Relaxed point defects in Mg2H4As2O9 (P21/c)

Each is one defect in a periodic cell, named by the atoms that it adds and removes. Nearby atoms may have rearranged, and its site needn't be the most stable one. Unless it was free, the lattice is the bulk crystal's, which may come from another functional.

One interstitial Cl atom (As16ClH32Mg16O72, net moment 1 μB), relaxed in r2SCAN with the lattice free:
137
Lattice="-5.9757 -0.0206 7.668 -12.9707 0.0043 0.023 -19.4513 -14.2254 0.0766" pbc="T T T"
O -16.664 -5.244 0.21
O -10.198 -5.195 0.178
As -25.559 -11.605 0.504
As -19.065 -11.611 0.502
O -24.357 -10.442 0.644
O -17.881 -10.427 0.645
Mg -14.626 -5.461 0.624
O -3.554 -2.276 0.58
O -10.034 -2.242 0.588
Mg -8.157 -5.431 0.687
O -11.602 -7.544 0.906
O -18.212 -7.529 1.025
H -10.837 -1.895 1.009
H -4.371 -1.937 0.984
O -24.848 -13.079 1.15
Mg -22.336 -10.664 1.146
Mg -15.859 -10.659 1.141
O -12.959 -2.188 1.143
O -6.452 -2.16 1.129
O -31.312 -13.079 1.15
As -11.317 -5.953 1.178
As -17.841 -5.928 1.2
O -19.198 -4.945 1.286
H -16.057 -2.73 1.323
H -9.548 -2.696 1.3
O -12.719 -5.036 1.356
O -26.843 -11.205 1.526
O -20.355 -11.231 1.517
H -13.801 -0.673 1.611
H -7.296 -0.655 1.595
O -14.806 -7.093 1.804
O -20.912 -14.202 1.934
H -8.806 -0.378 1.875
H -2.339 -0.388 1.863
O -27.382 -14.187 1.954
H -15.447 -7.794 2.026
H -20.09 -7.446 2.007
O -20.96 -7.018 2.055
H -21.595 -7.711 2.317
O -15.049 -4.077 2.404
O -8.539 -3.977 2.385
H -14.151 -7.122 2.523
O -29.191 -12.127 2.63
O -22.711 -12.116 2.613
H -19.346 -9.887 2.608
H -25.814 -9.806 2.556
As -30.547 -13.108 2.742
As -24.066 -13.097 2.728
O -10.429 -5.903 2.711
Mg -13.061 -3.482 2.742
O -16.02 -9.374 2.769
O -22.46 -9.345 2.775
O -17.129 -5.883 2.813
Mg -19.524 -3.469 2.765
H -24.363 -9.287 2.855
H -18.031 -9.146 2.94
O -10.693 -0.467 2.893
O -4.203 -0.452 2.886
Mg -27.266 -12.59 3.248
Mg -20.793 -12.613 3.234
O -25.215 -9.536 3.277
O -18.86 -9.466 3.336
O -17.519 -3.255 3.284
O -11.058 -3.315 3.293
As -16.344 -4.446 3.422
As -9.805 -4.429 3.405
O -31.728 -12.449 3.737
O -25.235 -12.437 3.739
Cl -12.709 -7.12 3.864
O -13.153 -1.798 4.011
O -6.66 -1.786 4.013
As -28.583 -9.807 4.345
As -22.044 -9.789 4.328
O -19.528 -4.77 4.414
O -20.869 -10.981 4.466
O -27.33 -10.92 4.457
O -13.173 -4.7 4.473
Mg -17.595 -1.622 4.516
Mg -11.122 -1.646 4.502
H -20.357 -5.089 4.81
O -34.185 -13.784 4.864
O -27.695 -13.769 4.857
O -21.259 -8.353 4.938
H -14.025 -4.948 4.895
Mg -25.327 -10.753 5.009
Mg -18.864 -10.766 4.985
O -27.959 -8.333 5.039
O -22.368 -4.862 4.981
O -15.928 -4.89 4.975
As -14.322 -1.139 5.022
As -7.841 -1.128 5.008
H -19.042 -4.348 5.142
O -15.677 -2.119 5.137
O -9.197 -2.108 5.12
H -24.237 -7.114 5.227
H -12.574 -4.429 5.194
O -23.34 -10.159 5.346
O -29.849 -10.258 5.365
H -16.793 -6.524 5.433
O -17.428 -7.218 5.695
H -18.298 -6.79 5.743
H -22.941 -6.442 5.725
O -17.476 -0.033 5.816
O -11.006 -0.048 5.797
H -29.582 -13.858 5.875
H -36.049 -13.847 5.887
O -23.582 -7.143 5.946
H -24.587 -13.563 6.139
H -31.092 -13.58 6.155
O -18.033 -3.004 6.233
O -11.545 -3.031 6.225
H -22.331 -11.506 6.427
O -25.669 -9.2 6.394
H -28.84 -11.54 6.451
O -19.19 -9.291 6.464
O -31.936 -12.075 6.622
O -25.429 -12.048 6.608
As -27.071 -8.283 6.572
As -20.547 -8.308 6.55
Mg -22.529 -3.576 6.609
Mg -16.052 -3.571 6.604
O -13.54 -1.157 6.601
O -7.076 -1.156 6.6
H -27.551 -12.34 6.741
O -20.176 -6.706 6.725
H -34.017 -12.298 6.766
O -26.786 -6.691 6.844
O -21.863 -11.963 7.148
Mg -30.231 -8.805 7.063
Mg -23.762 -8.774 7.126
O -20.507 -3.808 7.105
O -14.031 -3.794 7.106
O -28.354 -11.994 7.162
As -19.323 -2.624 7.248
As -12.829 -2.63 7.246
O -21.724 -8.992 7.54
O -28.19 -9.04 7.572
